Relaxed surfaces of Mg5Nb4O15 (P-3)

Miller indices refer to the conventional cell with roughly a = 5.1 Å, c = 22.8 Å. A slab's termination, or an adsorbate's site, needn't be the most stable one. Unless it was free, the lattice is the bulk crystal's, which may come from another functional.

A (0001) slab with OH added as an adsorbate (1 H, 10 Mg, 8 Nb and 31 O atoms, net moment 1 μB), relaxed in r2SCAN with the first 39 atoms held:
50
Lattice="5.1358 0 0 -2.5679 4.4477 0 0 0 36.9537" pbc="T T F"
Mg 2.568 1.483 6.937
O 0.683 1.483 7.031
O -1.625 3.114 7.031
O 0.942 4.298 7.031
Nb 0 0 7.924
Mg 0 2.965 8.272
O 1.695 0.14 9.221
O 4.167 1.398 9.221
O 1.842 2.91 9.221
Nb 2.568 1.483 10.289
O 0.932 1.624 11.56
O -1.628 2.829 11.56
O 0.696 4.443 11.56
Mg 0 0 12.275
Nb 0 2.965 12.629
O -0.667 1.41 13.77
O 1.68 3.164 13.77
O -1.013 4.321 13.77
Mg 2.568 1.483 14.539
Nb 0 0 15.222
O 3.44 0.145 16.048
O 0.974 1.396 16.048
O 3.29 2.906 16.048
Mg 0 2.965 16.98
Mg 2.568 1.483 17.474
O -0.722 1.541 18.406
O 1.594 3.051 18.406
O -0.872 4.303 18.406
Nb 0 0 19.231
Mg 0 2.965 19.915
O 3.581 0.127 20.684
O 0.888 1.283 20.684
O 3.235 3.037 20.684
Nb 2.568 1.483 21.825
Mg 0 0 22.178
O 1.872 0.005 22.894
O 4.196 1.619 22.894
O 1.636 2.824 22.894
Nb 0 2.965 24.165
O 0.754 1.485 25.189
O -1.608 3.027 25.2
O 0.902 4.317 25.191
Mg 2.593 1.465 26.197
Nb 0.033 0.048 26.456
O 1.818 2.962 27.34
O 1.622 0.083 27.41
O 4.232 1.333 27.441
Mg -0.01 2.955 28.001
O 1.217 3.174 29.548
H 1.591 4.067 29.543

A (0001) slab (10 Mg, 8 Nb and 30 O atoms), relaxed in r2SCAN with the first 39 atoms held:
48
Lattice="5.1358 0 0 -2.5679 4.4477 0 0 0 36.9537" pbc="T T F"
Mg 2.568 1.483 6.937
O 0.683 1.483 7.031
O -1.625 3.114 7.031
O 0.942 4.298 7.031
Nb 0 0 7.924
Mg 0 2.965 8.272
O 1.695 0.14 9.221
O 4.167 1.398 9.221
O 1.842 2.91 9.221
Nb 2.568 1.483 10.289
O 0.932 1.624 11.56
O -1.628 2.829 11.56
O 0.696 4.443 11.56
Mg 0 0 12.275
Nb 0 2.965 12.629
O -0.667 1.41 13.77
O 1.68 3.164 13.77
O -1.013 4.321 13.77
Mg 2.568 1.483 14.539
Nb 0 0 15.222
O 3.44 0.145 16.048
O 0.974 1.396 16.048
O 3.29 2.906 16.048
Mg 0 2.965 16.98
Mg 2.568 1.483 17.474
O -0.722 1.541 18.406
O 1.594 3.051 18.406
O -0.872 4.303 18.406
Nb 0 0 19.231
Mg 0 2.965 19.915
O 3.581 0.127 20.684
O 0.888 1.283 20.684
O 3.235 3.037 20.684
Nb 2.568 1.483 21.825
Mg 0 0 22.178
O 1.872 0.005 22.894
O 4.196 1.619 22.894
O 1.636 2.824 22.894
Nb 0 2.965 24.165
O 0.725 1.534 25.228
O -1.6 3.051 25.229
O 0.875 4.31 25.228
Mg 2.567 1.483 26.18
Nb 5.134 0.001 26.527
O 1.624 0.15 27.422
O 4.191 1.332 27.423
O 1.882 2.965 27.42
Mg -0.004 2.965 27.519

A (0001) slab (10 Mg, 8 Nb and 30 O atoms), relaxed in HSE06+D4 with the first 39 atoms held:
48
Lattice="5.1358 0 0 -2.5679 4.4477 0 0 0 36.9537" pbc="T T F"
Mg 2.568 1.483 6.937
O 0.683 1.483 7.031
O -1.625 3.114 7.031
O 0.942 4.298 7.031
Nb 0 0 7.924
Mg 0 2.965 8.272
O 1.695 0.14 9.221
O 4.167 1.398 9.221
O 1.842 2.91 9.221
Nb 2.568 1.483 10.289
O 0.932 1.624 11.56
O -1.628 2.829 11.56
O 0.696 4.443 11.56
Mg 0 0 12.275
Nb 0 2.965 12.629
O -0.667 1.41 13.77
O 1.68 3.164 13.77
O -1.013 4.321 13.77
Mg 2.568 1.483 14.539
Nb 0 0 15.222
O 3.44 0.145 16.048
O 0.974 1.396 16.048
O 3.29 2.906 16.048
Mg 0 2.965 16.98
Mg 2.568 1.483 17.474
O -0.722 1.541 18.406
O 1.594 3.051 18.406
O -0.872 4.303 18.406
Nb 0 0 19.231
Mg 0 2.965 19.915
O 3.581 0.127 20.684
O 0.888 1.283 20.684
O 3.235 3.037 20.684
Nb 2.568 1.483 21.825
Mg 0 0 22.178
O 1.872 0.005 22.894
O 4.196 1.619 22.894
O 1.636 2.824 22.894
Nb 0 2.965 24.165
O 0.718 1.541 25.211
O -1.592 3.055 25.211
O 0.874 4.299 25.211
Mg 2.568 1.483 26.15
Nb 0 0 26.494
O 1.618 0.145 27.377
O 4.201 1.329 27.377
O 1.885 2.974 27.377
Mg 0 2.965 27.47
